Relaxed surfaces of InGdO3 (P63/mmc)

Miller indices refer to the conventional cell with roughly a = 3.7 Å, c = 12.1 Å. A slab's termination, or an adsorbate's site, needn't be the most stable one. Unless it was free, the lattice is the bulk crystal's, which may come from another functional.

A (1 0 -1 10) slab (20 Gd, 20 In and 60 O atoms), relaxed in r2SCAN with the first 36 atoms held:
100
Lattice="3.6839 0 0 0 34.2098 0 0 0 26.8952" pbc="T T F"
In 0 6.575 11.528
O 0 17.963 11.567
Gd 0 15.624 11.72
Gd 1.842 32.728 11.72
O 0 13.284 11.873
In 0 24.672 11.912
O 1.842 2.842 12.335
O 0 8.559 12.296
O 1.842 25.664 12.296
O 0 31.38 12.257
In 1.842 9.551 12.68
O 1.842 20.939 12.719
Gd 0 1.494 12.872
Gd 1.842 18.599 12.872
O 1.842 16.259 13.025
In 1.842 27.647 13.064
O 1.842 0.146 13.409
O 1.842 11.534 13.448
O 0 28.639 13.448
O 0 5.817 13.487
In 0 12.526 13.831
O 0 23.914 13.87
Gd 1.842 4.469 14.023
Gd 0 21.574 14.023
O 0 19.234 14.176
In 0 30.622 14.215
O 0 3.121 14.56
O 1.842 8.793 14.638
O 0 14.509 14.599
O 1.842 31.614 14.599
In 1.842 15.501 14.983
O 1.842 26.889 15.022
Gd 0 7.445 15.175
Gd 1.842 24.549 15.175
O 1.842 22.21 15.328
In 1.842 33.598 15.367
O 0 32.203 7.297
O 1.842 25.212 7.748
In 1.842 32.165 8.036
O 1.842 8.878 8.094
Gd 0 24.03 8.342
In 1.842 16.035 8.423
O 0 17.149 8.433
O 1.842 4.649 8.452
O 1.842 0.082 8.612
Gd 1.842 6.749 8.579
O 1.842 22.692 8.894
O 0 28.184 8.935
Gd 0 9.787 9.247
In 0 0.686 9.251
O 0 12.006 9.297
Gd 1.842 26.937 9.275
O 0 7.344 9.581
In 0 18.825 9.686
O 1.842 19.761 9.878
O 1.842 31.232 9.917
O 0 25.454 9.983
O 0 2.594 10.053
In 1.842 3.621 10.276
O 1.842 15.144 10.264
Gd 1.842 12.53 10.531
Gd 0 29.73 10.514
O 1.842 10.257 10.678
In 1.842 21.794 10.741
O 1.842 5.653 11.053
O 1.842 28.484 11.134
O 0 34.056 11.155
O 0 22.62 11.365
O 1.842 17.553 15.529
O 1.842 6.117 15.739
O 0 0.31 15.841
O 0 11.689 15.761
In 0 18.379 16.154
O 0 29.916 16.217
Gd 1.842 10.443 16.381
Gd 0 27.644 16.364
In 0 2.342 16.619
O 0 25.029 16.631
O 1.842 3.37 16.841
O 1.842 14.719 16.912
O 0 8.941 16.978
O 0 20.412 17.018
In 1.842 21.348 17.21
O 1.842 32.829 17.314
In 1.842 5.277 17.644
Gd 0 13.236 17.62
O 1.842 28.166 17.598
Gd 1.842 30.386 17.65
O 1.842 11.989 17.96
O 0 17.48 18
O 0 5.882 18.282
Gd 0 33.424 18.316
O 0 1.315 18.443
O 1.842 23.024 18.462
In 0 24.138 18.472
Gd 1.842 16.143 18.554
O 0 31.295 18.801
In 0 8.009 18.859
O 0 14.96 19.148
O 1.842 7.972 19.598

A (10-11) slab (16 Gd, 16 In and 48 O atoms), relaxed in r2SCAN with the first 30 atoms held:
80
Lattice="7.3678 0 0 1.842 12.7531 0 0 0 27.7357" pbc="T T F"
In 3.684 8.434 12.066
In 7.368 8.434 12.066
O 1.842 12.645 12.056
O 5.526 12.645 12.056
Gd 1.842 5.179 12.323
Gd 5.526 5.179 12.323
In 3.684 1.925 12.581
In 7.368 1.925 12.581
O 3.684 10.467 12.591
O 7.368 10.467 12.591
O 3.684 3.958 13.106
O 7.368 3.958 13.106
O 1.842 8.168 13.096
O 5.526 8.168 13.096
Gd 1.842 11.157 13.868
Gd 5.526 11.157 13.868
O 3.684 1.392 14.64
O 7.368 1.392 14.64
O 1.842 5.603 14.63
O 5.526 5.603 14.63
O 3.684 11.847 15.144
O 7.368 11.847 15.144
In 1.842 7.636 15.155
In 5.526 7.636 15.155
Gd 3.684 4.381 15.412
Gd 7.368 4.381 15.412
In 1.842 1.126 15.67
In 5.526 1.126 15.67
O 1.842 9.669 15.68
O 5.526 9.669 15.68
Gd 7.399 0.516 8.018
O 7.402 2.742 8.407
O 1.966 7.247 8.389
O 5.407 7.247 8.451
O 3.683 3.507 8.719
In 1.862 9.166 9.007
O 5.601 0.76 9.061
In 5.497 9.125 9.126
O 1.791 11.219 9.135
O 1.753 0.708 9.204
Gd 3.68 5.808 9.205
In 5.523 2.835 9.449
Gd 7.386 6.248 9.369
In 1.872 2.816 9.502
O 5.653 11.054 9.589
O 1.685 4.89 10.004
O 5.7 4.869 10.011
O 7.42 8.669 9.971
O 3.618 9.246 10.126
Gd 3.747 11.782 10.691
Gd 7.323 12.079 10.765
O 3.692 6.415 11.42
O 5.519 2.229 11.547
O 1.849 2.426 11.622
O 7.363 6.419 11.609
O 5.53 3.142 16.127
O 3.677 7.134 16.114
O 7.375 7.332 16.189
O 1.834 3.145 16.315
Gd 7.413 10.234 16.971
Gd 3.621 10.532 17.045
O 1.908 0.315 17.609
O 3.841 4.67 17.732
O 7.194 4.691 17.725
O 5.474 0.892 17.765
O 1.715 11.26 18.147
In 3.654 6.744 18.233
In 7.371 6.725 18.287
Gd 5.508 3.313 18.366
Gd 1.846 3.752 18.53
O 3.773 8.853 18.531
In 7.397 0.435 18.61
O 5.577 11.095 18.6
In 3.664 0.394 18.728
O 7.292 8.801 18.675
O 1.843 6.053 19.017
O 3.56 2.314 19.347
O 7.487 2.313 19.285
O 5.492 6.819 19.328
Gd 5.494 9.044 19.718

A (11-24) slab (16 Gd, 16 In and 48 O atoms), relaxed in r2SCAN with the first 36 atoms held:
80
Lattice="6.3807 0 0 0 14.3787 0 0 0 28.6042" pbc="T T F"
O 0 0.763 11.929
In 2.127 0.763 11.929
Gd 3.19 4.358 11.929
O 0 7.952 11.929
In 4.254 7.952 11.929
Gd 3.19 11.547 11.929
O 1.063 5.206 12.435
O 5.317 12.395 12.435
O 2.127 2.566 13.005
O 4.254 9.756 13.005
Gd 0 3.414 13.511
In 1.063 7.009 13.511
O 3.19 7.009 13.511
Gd 0 10.603 13.511
O 3.19 14.198 13.511
In 5.317 14.198 13.511
O 4.254 4.262 14.017
O 2.127 11.451 14.017
O 5.317 1.622 14.587
O 1.063 8.812 14.587
Gd 3.19 2.47 15.093
O 0 6.065 15.093
In 4.254 6.065 15.093
Gd 3.19 9.659 15.093
O 0 13.254 15.093
In 2.127 13.254 15.093
O 1.063 3.318 15.599
O 5.317 10.507 15.599
O 2.127 0.679 16.169
O 4.254 7.868 16.169
Gd 0 1.526 16.675
In 1.063 5.121 16.675
O 3.19 5.121 16.675
Gd 0 8.716 16.675
O 3.19 12.31 16.675
In 5.317 12.31 16.675
O 2.488 1.046 7.698
O 3.893 8.235 7.698
In 2.036 2.637 8.783
In 4.344 9.827 8.783
Gd 3.068 6.702 8.967
Gd 3.313 13.891 8.967
O 0.056 3.115 9.156
O 6.325 10.304 9.156
O 0.986 7.026 9.41
O 5.395 14.215 9.41
O 2.389 4.493 9.647
O 3.991 11.683 9.647
O 3.243 1.579 10.349
In 5.402 1.743 10.317
O 3.138 8.768 10.349
In 0.979 8.933 10.317
Gd 0.072 5.158 10.357
Gd 6.308 12.348 10.357
O 4.348 6.149 10.767
O 2.032 13.338 10.767
O 5.245 3.499 11.54
O 1.136 10.688 11.54
O 4.326 2.385 17.064
O 2.055 9.575 17.064
O 1.158 6.924 17.837
O 5.223 14.114 17.837
Gd 3.118 0.726 18.248
Gd 3.263 7.915 18.248
In 4.169 4.14 18.287
O 6.328 4.305 18.255
In 2.212 11.33 18.287
O 0.052 11.494 18.255
O 0.802 1.39 18.957
O 5.579 8.58 18.957
O 4.176 6.048 19.194
O 2.205 13.237 19.194
O 3.135 2.769 19.448
O 3.246 9.959 19.448
Gd 6.258 6.371 19.637
Gd 0.123 13.56 19.637
In 1.154 3.246 19.821
In 5.227 10.436 19.821
O 0.703 4.838 20.906
O 5.678 12.027 20.906

A (30-32) slab (20 Gd, 20 In and 60 O atoms), relaxed in r2SCAN with the first 44 atoms held:
100
Lattice="3.6839 0 0 0 37.5882 0 0 0 28.6691" pbc="T T F"
In 0 4.847 12.239
In 1.842 11.112 12.239
O 0 17.377 12.239
O 1.842 36.171 12.239
O 0 2.778 12.595
O 1.842 9.043 12.595
Gd 0 14.335 12.763
Gd 1.842 33.129 12.763
O 1.842 19.626 12.93
O 0 25.891 12.93
O 0 11.293 13.287
In 1.842 17.557 13.287
In 0 23.822 13.287
O 1.842 30.087 13.287
O 1.842 15.488 13.643
O 0 21.753 13.643
Gd 0 8.25 13.811
Gd 1.842 27.045 13.811
O 1.842 1.013 13.978
O 0 32.336 13.978
O 0 5.208 14.335
O 1.842 24.002 14.335
In 0 30.267 14.335
In 1.842 36.532 14.335
O 0 28.198 14.691
O 1.842 34.463 14.691
Gd 0 2.166 14.859
Gd 1.842 20.96 14.859
O 1.842 7.458 15.026
O 0 13.723 15.026
In 1.842 5.389 15.383
In 0 11.654 15.383
O 1.842 17.918 15.383
O 0 36.712 15.383
O 1.842 3.32 15.739
O 0 9.584 15.739
Gd 1.842 14.876 15.907
Gd 0 33.67 15.907
O 0 20.168 16.074
O 1.842 26.433 16.074
O 1.842 11.834 16.431
In 0 18.099 16.431
In 1.842 24.364 16.431
O 0 30.628 16.431
O 1.842 37.242 7.623
In 1.842 35.301 8.233
O 1.842 33.326 8.517
Gd 0 0.65 8.627
O 0 4.868 8.662
In 1.842 4.161 9.133
O 1.842 2.056 9.201
O 0 35.823 9.181
O 1.842 25.211 9.718
Gd 0 32.37 9.744
O 0 29.92 10.157
O 0 9.202 10.278
In 1.842 23.251 10.26
Gd 1.842 8.083 10.632
O 1.842 21.27 10.626
Gd 0 26.249 10.716
O 0 0.488 10.858
O 1.842 31.835 10.929
In 1.842 29.684 11.13
O 0 23.687 11.207
O 1.842 4.327 11.259
In 0 35.982 11.279
O 1.842 27.552 11.423
O 0 33.892 11.493
Gd 1.842 1.759 11.678
Gd 0 20.309 11.809
O 0 6.886 11.901
O 1.842 13.159 11.942
O 0 16.052 16.727
O 1.842 22.325 16.767
Gd 1.842 8.902 16.86
Gd 0 27.453 16.991
O 0 1.659 17.246
O 1.842 32.907 17.176
O 0 24.883 17.41
In 1.842 30.818 17.39
O 1.842 5.523 17.462
In 0 37.115 17.539
O 0 34.964 17.74
O 1.842 28.723 17.811
Gd 1.842 2.962 17.953
O 0 7.94 18.043
Gd 0 21.129 18.037
In 0 5.96 18.409
O 1.842 20.01 18.392
O 1.842 36.879 18.512
Gd 1.842 34.429 18.925
O 0 4 18.951
In 0 25.051 19.536
O 0 27.156 19.467
O 1.842 30.976 19.488
O 1.842 24.346 20.009
Gd 1.842 28.561 20.042
O 0 33.473 20.152
In 0 31.499 20.436
O 0 29.557 21.046

A (0001) slab (4 Gd, 4 In and 12 O atoms), relaxed in r2SCAN with the first 8 atoms held:
20
Lattice="3.6839 0 0 0 6.3807 0 0 0 25.6279" pbc="T T F"
Gd 0 0 10.777
Gd 1.842 3.19 10.777
O 0 2.127 11.764
O 1.842 5.317 11.764
O 0 0 13.864
In 0 2.127 13.864
O 1.842 3.19 13.864
In 1.842 5.317 13.864
O 0 0.001 7.254
O 1.842 3.192 7.254
In 1.842 1.065 7.585
In 0 4.255 7.585
O 1.842 1.064 9.676
O 0 4.254 9.676
O 0 2.12 15.931
O 1.842 5.31 15.931
Gd 1.842 3.17 17.049
Gd 0 6.361 17.049
O 1.842 1.031 17.863
O 0 4.222 17.863

A (21-30) slab (20 Gd, 20 In and 60 O atoms), relaxed in r2SCAN with the first 40 atoms held:
100
Lattice="9.7467 0 0 0 12.3475 0 0 0 27.0365" pbc="T T F"
O 0 7.161 11.308
In 0 9.261 11.308
O 0 11.36 11.308
Gd 7.658 0 11.709
O 7.658 3.087 11.709
Gd 7.658 6.174 11.709
O 7.658 9.261 11.709
O 5.57 0.987 12.111
In 5.57 3.087 12.111
O 5.57 5.187 12.111
O 3.481 7.161 12.513
In 3.481 9.261 12.513
O 3.481 11.36 12.513
Gd 1.392 0 12.915
O 1.392 3.087 12.915
Gd 1.392 6.174 12.915
O 1.392 9.261 12.915
O 9.051 0.987 13.317
In 9.051 3.087 13.317
O 9.051 5.187 13.317
O 6.962 7.161 13.719
In 6.962 9.261 13.719
O 6.962 11.36 13.719
Gd 4.873 0 14.121
O 4.873 3.087 14.121
Gd 4.873 6.174 14.121
O 4.873 9.261 14.121
O 2.785 0.987 14.523
In 2.785 3.087 14.523
O 2.785 5.187 14.523
O 0.696 7.161 14.925
In 0.696 9.261 14.925
O 0.696 11.36 14.925
Gd 8.354 0 15.327
O 8.354 3.087 15.327
Gd 8.354 6.174 15.327
O 8.354 9.261 15.327
O 6.266 0.987 15.729
In 6.266 3.087 15.729
O 6.266 5.187 15.729
O 8.985 7.209 7.719
O 8.985 11.313 7.719
In 8.819 9.261 7.841
O 7.142 3.087 8.096
O 6.78 9.261 8.078
Gd 7.01 0.04 8.259
Gd 7.01 6.134 8.259
O 5.009 1.057 8.52
O 5.009 5.117 8.52
In 5.157 3.087 8.646
O 2.723 7.259 8.951
O 2.723 11.262 8.951
In 2.742 9.261 9.055
O 0.725 3.087 9.269
Gd 0.69 6.311 9.335
O 0.616 9.261 9.321
Gd 0.69 12.21 9.335
O 8.375 0.917 9.705
In 8.473 3.087 9.667
O 8.375 5.256 9.705
O 6.287 7.121 10.078
In 6.264 9.261 10.072
O 6.287 11.401 10.078
Gd 4.143 0.055 10.433
Gd 4.143 6.119 10.433
O 4.149 3.087 10.538
O 4.232 9.261 10.549
In 2.033 3.087 10.849
O 2.062 0.947 10.867
O 2.062 5.227 10.867
O 4.204 7.121 16.169
In 4.233 9.261 16.187
O 4.204 11.401 16.169
O 2.034 3.087 16.487
O 2.117 9.261 16.498
Gd 2.123 6.229 16.603
Gd 2.123 12.292 16.603
O 9.726 0.947 16.959
In 0.002 3.087 16.965
O 9.726 5.227 16.959
O 7.638 7.091 17.331
O 7.638 11.43 17.331
In 7.54 9.261 17.369
Gd 5.576 0.137 17.701
O 5.65 3.087 17.716
Gd 5.576 6.037 17.701
O 5.541 9.261 17.767
In 3.524 3.087 17.981
O 3.543 1.085 18.085
O 3.543 5.088 18.085
In 1.109 9.261 18.391
O 1.257 7.231 18.517
O 1.257 11.291 18.517
Gd 9.002 6.213 18.777
Gd 9.002 12.308 18.777
O 8.871 9.261 18.94
O 9.232 3.087 18.959
In 7.194 3.087 19.196
O 7.028 1.035 19.317
O 7.028 5.139 19.317

A (21-32) slab (20 Gd, 20 In and 60 O atoms), relaxed in r2SCAN with the first 36 atoms held:
100
Lattice="9.7467 0 0 2.7848 12.5809 0 0 0 27.2309" pbc="T T F"
In 2.089 2.028 11.643
O 6.266 6.181 11.635
Gd 4.177 5.135 11.84
Gd 10.443 11.425 11.84
O 2.089 4.089 12.045
In 6.266 8.241 12.037
O 7.658 1.874 12.432
O 4.177 8.164 12.432
O 6.266 10.302 12.44
O 8.354 12.317 12.424
In 5.57 1.797 12.826
O 9.747 5.949 12.818
Gd 7.658 4.903 13.024
Gd 4.177 11.194 13.024
O 5.57 3.858 13.229
In 9.747 8.01 13.221
O 1.392 1.643 13.615
O 7.658 7.933 13.615
O 9.747 10.071 13.623
O 11.835 12.086 13.607
In 9.051 1.566 14.01
O 3.481 5.718 14.002
Gd 1.392 4.672 14.207
Gd 7.658 10.963 14.207
O 9.051 3.626 14.412
In 3.481 7.779 14.404
O 4.873 1.412 14.799
O 11.139 7.702 14.799
O 3.481 9.84 14.807
O 5.57 11.855 14.791
In 2.785 1.334 15.193
O 6.962 5.487 15.185
Gd 4.873 4.441 15.391
Gd 11.139 10.732 15.391
O 2.785 3.395 15.596
In 6.962 7.548 15.588
O 0.655 0.775 7.94
O 3.463 3.117 7.954
O 5.296 6.877 8.098
In 1.445 2.595 8.218
O 1.333 4.668 8.411
Gd 3.466 5.429 8.39
Gd 6.958 0.013 8.479
In 5.261 8.833 8.634
O 6.983 2.222 8.853
O 3.25 9.274 8.945
O 5.632 10.797 8.942
O 4.967 0.416 8.977
In 4.917 2.49 9.274
O 9.061 6.734 9.331
Gd 3.584 11.703 9.434
Gd 6.933 5.908 9.556
O 5.019 4.571 9.73
In 9.024 8.684 9.779
O 9.115 10.728 9.756
O 6.909 8.402 10.032
O 8.385 0.129 10.085
O 0.643 2.644 10.25
O 2.779 6.376 10.331
In 8.338 2.292 10.446
Gd 10.383 5.185 10.511
Gd 6.933 11.664 10.562
O 8.204 4.384 10.763
In 2.749 8.485 10.817
O 4.868 12.555 11.118
O 4.174 2.142 11.261
O 10.441 8.619 11.318
O 2.792 10.558 11.352
O 8.357 0.957 15.912
O 9.043 11.599 15.878
O 4.876 7.433 15.97
O 6.968 9.602 16.113
In 6.302 1.091 16.414
O 10.593 5.192 16.468
Gd 8.415 4.391 16.72
Gd 4.902 10.494 16.669
In 10.459 7.284 16.785
O 6.272 3.2 16.9
O 8.408 6.932 16.981
O 10.412 9.447 17.145
O 2.142 1.174 17.199
In 9.773 0.892 17.452
O 4.032 5.005 17.501
O 2.72 11.429 17.474
Gd 2.118 3.668 17.675
Gd 8.252 10.453 17.796
O 9.736 2.842 17.9
In 4.133 7.086 17.957
O 5.801 0.301 18.286
O 4.084 9.16 18.253
O 6.204 11.36 18.289
O 2.068 7.354 18.378
In 3.79 0.743 18.598
Gd 5.585 4.147 18.841
O 7.717 4.908 18.82
Gd 11.838 9.563 18.752
In 7.606 6.981 19.013
O 3.754 2.699 19.133
O 5.587 6.459 19.277
O 8.397 8.8 19.291

A (1 0 -1 10) slab (20 Gd, 20 In and 60 O atoms), relaxed in r2SCAN with the first 36 atoms held:
100
Lattice="3.6839 0 0 0 34.2098 0 0 0 26.9731" pbc="T T F"
O 0 0.112 11.606
In 0 22.933 11.567
Gd 1.842 14.877 11.759
Gd 0 31.981 11.759
O 0 29.642 11.912
In 0 6.82 11.951
O 1.842 7.812 12.335
O 0 13.528 12.296
O 0 24.917 12.335
O 1.842 19.2 12.374
In 1.842 25.908 12.719
O 1.842 3.087 12.758
Gd 1.842 0.747 12.911
Gd 0 17.852 12.911
In 1.842 9.795 13.103
O 1.842 32.617 13.064
O 1.842 16.504 13.448
O 0 10.787 13.487
O 0 22.175 13.526
O 1.842 27.892 13.487
O 0 6.062 13.909
In 0 28.884 13.87
Gd 0 3.722 14.062
Gd 1.842 20.827 14.062
O 0 1.382 14.215
In 0 12.771 14.254
O 1.842 13.762 14.638
O 0 19.479 14.599
O 0 30.867 14.638
O 1.842 25.151 14.677
In 1.842 31.859 15.022
O 1.842 9.037 15.061
Gd 1.842 6.698 15.214
Gd 0 23.802 15.214
O 1.842 4.358 15.367
In 1.842 15.746 15.406
O 0 14.264 7.339
O 1.842 6.588 8.042
In 1.842 14.282 8.081
O 1.842 25.237 8.138
O 0 33.723 8.411
O 1.842 20.987 8.498
Gd 1.842 23.091 8.619
Gd 0 5.752 8.699
O 1.842 16.402 8.658
In 1.842 32.764 8.681
O 0 10.214 8.984
O 0 3.349 9.173
In 0 17.038 9.293
Gd 0 26.129 9.269
O 0 28.356 9.329
Gd 1.842 8.963 9.404
O 0 23.692 9.62
In 0 1.26 9.696
O 0 7.566 10.008
O 1.842 13.325 9.955
O 0 18.931 10.109
In 1.842 19.976 10.315
O 1.842 31.52 10.262
O 1.842 1.617 10.452
Gd 0 11.836 10.519
Gd 1.842 28.872 10.548
In 1.842 3.71 10.73
O 1.842 26.617 10.721
O 0 4.924 11.106
O 1.842 10.556 11.134
O 1.842 22.007 11.106
O 0 16.192 11.191
O 1.842 22.487 15.782
O 0 28.123 15.839
O 0 16.673 15.867
O 1.842 33.755 15.866
In 0 0.759 16.243
O 0 12.062 16.252
Gd 0 9.807 16.425
O 0 2.852 16.522
Gd 1.842 26.843 16.454
O 0 7.159 16.712
In 0 18.703 16.659
O 1.842 19.748 16.864
O 0 25.354 17.018
O 1.842 31.113 16.965
In 1.842 3.209 17.278
O 1.842 14.987 17.353
O 1.842 10.323 17.644
Gd 0 29.717 17.569
Gd 1.842 12.55 17.704
In 1.842 21.642 17.68
O 1.842 1.12 17.8
O 1.842 28.465 17.989
In 0 5.915 18.293
O 0 22.278 18.314
Gd 1.842 32.927 18.275
Gd 0 15.588 18.355
O 0 17.692 18.475
O 1.842 4.956 18.562
O 0 13.442 18.836
In 0 24.398 18.892
O 0 32.091 18.931
O 1.842 24.416 19.634

A (11-26) slab (16 Gd, 16 In and 48 O atoms), relaxed in r2SCAN with the first 28 atoms held:
80
Lattice="6.3807 0 0 0 16.5712 0 0 0 26.4156" pbc="T T F"
O 1.063 4.107 11.807
O 0 6.9 11.835
In 4.254 6.9 11.835
O 2.127 12.393 11.807
O 3.19 15.186 11.835
In 5.317 15.186 11.835
O 2.127 1.408 11.863
O 1.063 9.693 11.863
Gd 0 2.143 12.522
Gd 3.19 10.429 12.522
O 5.317 0.179 13.236
O 4.254 2.879 13.18
In 1.063 5.672 13.208
O 3.19 5.672 13.208
O 4.254 8.465 13.236
O 5.317 11.164 13.18
O 0 13.957 13.208
In 2.127 13.957 13.208
Gd 3.19 0.915 13.894
Gd 0 9.2 13.894
O 1.063 1.65 14.552
O 0 4.443 14.58
In 4.254 4.443 14.58
O 1.063 7.236 14.608
O 2.127 9.936 14.552
O 3.19 12.729 14.58
In 5.317 12.729 14.58
O 2.127 15.522 14.608
O 3.813 7.9 7.656
O 0.442 0.353 7.841
In 1.621 2.131 8.042
O 6.145 3.081 8.071
Gd 3.034 6.171 8.643
Gd 0.303 14.568 8.716
O 3.235 1.184 9.024
In 5.31 1.311 8.951
O 2.264 3.882 9.008
In 4.305 9.236 9.039
O 0.973 6.489 9.131
O 1.084 12.546 9.088
O 2.363 14.934 9.097
O 6.282 9.594 9.417
Gd 0.046 4.579 9.802
Gd 3.091 12.99 9.963
O 4.306 5.337 10.348
O 4.028 10.914 10.258
O 5.287 13.682 10.3
O 3.133 7.938 10.391
In 0.981 8.156 10.416
O 0.021 16.289 10.396
In 2.218 16.484 10.438
O 5.291 2.57 10.62
Gd 0 11.485 10.787
Gd 3.231 3.402 11.147
Gd 6.34 16.228 15.269
Gd 3.191 8.145 15.629
O 4.28 0.488 15.796
In 0.972 3.146 15.977
O 3.169 3.341 16.02
In 2.21 11.474 15.999
O 0.057 11.691 16.024
O 4.284 5.948 16.115
O 5.265 14.292 16.067
O 5.543 8.716 16.158
Gd 0.1 6.639 16.453
Gd 3.144 15.051 16.614
O 3.289 10.035 16.999
O 0.827 4.696 17.318
O 2.107 7.084 17.328
O 2.217 13.141 17.284
O 6.336 1.875 17.393
In 5.266 10.394 17.377
O 0.926 15.748 17.408
In 4.261 1.747 17.465
Gd 2.887 5.062 17.699
Gd 0.157 13.459 17.772
O 3.425 16.549 18.345
In 1.569 0.928 18.374
O 2.749 2.706 18.575
O 5.757 11.73 18.759

A (11-22) slab (12 Gd, 12 In and 36 O atoms), relaxed in r2SCAN with the first 24 atoms held:
60
Lattice="6.3807 0 0 0 12.8854 0 0 0 27.1711" pbc="T T F"
O 0 1.905 11.82
In 2.127 1.905 11.82
In 1.063 8.347 11.82
O 3.19 8.347 11.82
O 2.127 3.917 12.421
O 1.063 10.36 12.421
Gd 0 4.863 12.703
Gd 3.19 11.306 12.703
O 4.254 5.809 12.985
O 5.317 12.252 12.985
O 3.19 1.378 13.586
In 5.317 1.378 13.586
O 0 7.821 13.586
In 4.254 7.821 13.586
O 5.317 3.39 14.186
O 4.254 9.833 14.186
Gd 3.19 4.336 14.468
Gd 0 10.779 14.468
O 1.063 5.282 14.75
O 2.127 11.725 14.75
O 0 0.852 15.351
In 2.127 0.852 15.351
In 1.063 7.294 15.351
O 3.19 7.294 15.351
O 2.479 1.11 7.653
In 2.035 2.91 8.35
O 6.37 3.355 8.487
O 2.222 4.858 8.962
Gd 0.02 5.538 9.246
Gd 3.31 12.811 9.248
O 4.566 6.914 9.525
O 5.41 0.318 9.554
In 5.39 2.37 10.009
O 3.265 2.179 10.091
In 4.476 8.832 10.164
O 0.087 9.35 10.228
O 4.055 10.841 10.458
O 5.245 4.407 10.738
Gd 3.227 5.529 10.882
Gd 6.32 11.666 10.94
O 1.015 6.342 11.122
O 2.044 12.725 11.149
O 2.175 2.857 16.049
O 1.146 9.36 16.022
Gd 3.251 10.419 16.231
Gd 6.344 3.67 16.289
O 4.326 4.792 16.433
O 5.515 11.243 16.713
O 3.103 12.735 16.943
In 5.095 0.367 17.007
O 6.306 7.021 17.079
In 4.181 6.829 17.162
O 5.006 2.285 17.646
O 4.161 8.881 17.617
Gd 3.17 3.661 17.925
Gd 6.261 9.274 17.923
O 0.968 4.342 18.209
O 3.2 5.844 18.684
In 1.155 6.289 18.821
O 0.709 8.089 19.518

A (10-12) slab (8 Gd, 8 In and 24 O atoms), relaxed in r2SCAN with the first 16 atoms held:
40
Lattice="3.6839 0 0 0 13.8988 0 0 0 26.7172" pbc="T T F"
O 0 3.029 11.45
In 0 7.625 11.469
Gd 1.842 4.394 11.941
Gd 0 11.343 11.941
In 0 1.163 12.414
O 0 5.759 12.433
O 1.842 10.955 13.339
O 1.842 1.652 13.359
O 0 8.601 13.359
O 0 13.197 13.378
O 1.842 4.493 14.284
In 1.842 9.089 14.303
Gd 0 5.859 14.776
Gd 1.842 12.808 14.776
In 1.842 2.628 15.248
O 1.842 7.224 15.267
O 0 6.594 8.067
O 1.842 1.432 8.49
O 0 11.614 8.542
In 1.842 6.076 8.747
Gd 1.842 10.394 9.102
Gd 0 2.587 9.239
In 1.842 13.542 9.443
O 1.842 4.105 9.469
O 0 0.39 10.421
O 0 9.536 10.442
O 1.842 6.993 10.664
O 1.842 11.905 10.705
O 0 12.247 16.012
O 0 3.26 16.054
O 1.842 0.716 16.275
O 1.842 9.863 16.296
O 0 6.148 17.247
In 0 10.609 17.274
Gd 1.842 7.666 17.478
Gd 0 13.758 17.615
In 0 4.177 17.97
O 0 8.821 18.227
O 1.842 12.537 18.176
O 1.842 3.663 18.652

A (11-20) slab (12 Gd, 12 In and 36 O atoms), relaxed in r2SCAN with the first 20 atoms held:
60
Lattice="6.3807 0 0 0 12.3475 0 0 0 24.5898" pbc="T T F"
Gd 0 0 11.374
O 2.127 0.987 11.374
O 0 3.087 11.374
In 2.127 3.087 11.374
O 2.127 5.187 11.374
Gd 0 6.174 11.374
O 4.254 7.161 11.374
O 0 9.261 11.374
In 4.254 9.261 11.374
O 4.254 11.36 11.374
Gd 3.19 0 13.216
O 5.317 0.987 13.216
O 3.19 3.087 13.216
In 5.317 3.087 13.216
O 5.317 5.187 13.216
Gd 3.19 6.174 13.216
O 1.063 7.161 13.216
In 1.063 9.261 13.216
O 3.19 9.261 13.216
O 1.063 11.36 13.216
O 2.008 1.054 7.736
O 6.206 3.087 7.665
O 2.008 5.12 7.736
O 4.372 7.228 7.736
O 0.174 9.261 7.665
O 4.372 11.293 7.736
Gd 0 0 7.847
Gd 0 6.174 7.847
In 1.884 3.087 7.859
In 4.497 9.261 7.859
Gd 3.19 0 9.447
Gd 3.19 6.174 9.447
O 5.327 0.95 9.514
In 5.298 3.087 9.508
O 5.327 5.224 9.514
O 1.053 7.123 9.514
In 1.083 9.261 9.508
O 1.053 11.398 9.514
O 3.198 3.087 9.556
O 3.183 9.261 9.556
O 0.008 3.087 15.034
O 6.373 9.261 15.034
Gd 0 0 15.143
O 2.137 0.95 15.075
In 2.107 3.087 15.082
O 2.137 5.224 15.075
Gd 0 6.174 15.143
O 4.244 7.123 15.075
In 4.273 9.261 15.082
O 4.244 11.398 15.075
Gd 3.19 0 16.743
In 5.074 3.087 16.731
Gd 3.19 6.174 16.743
In 1.306 9.261 16.731
O 5.199 1.054 16.854
O 3.016 3.087 16.925
O 5.199 5.12 16.854
O 1.182 7.228 16.854
O 3.365 9.261 16.925
O 1.182 11.293 16.854
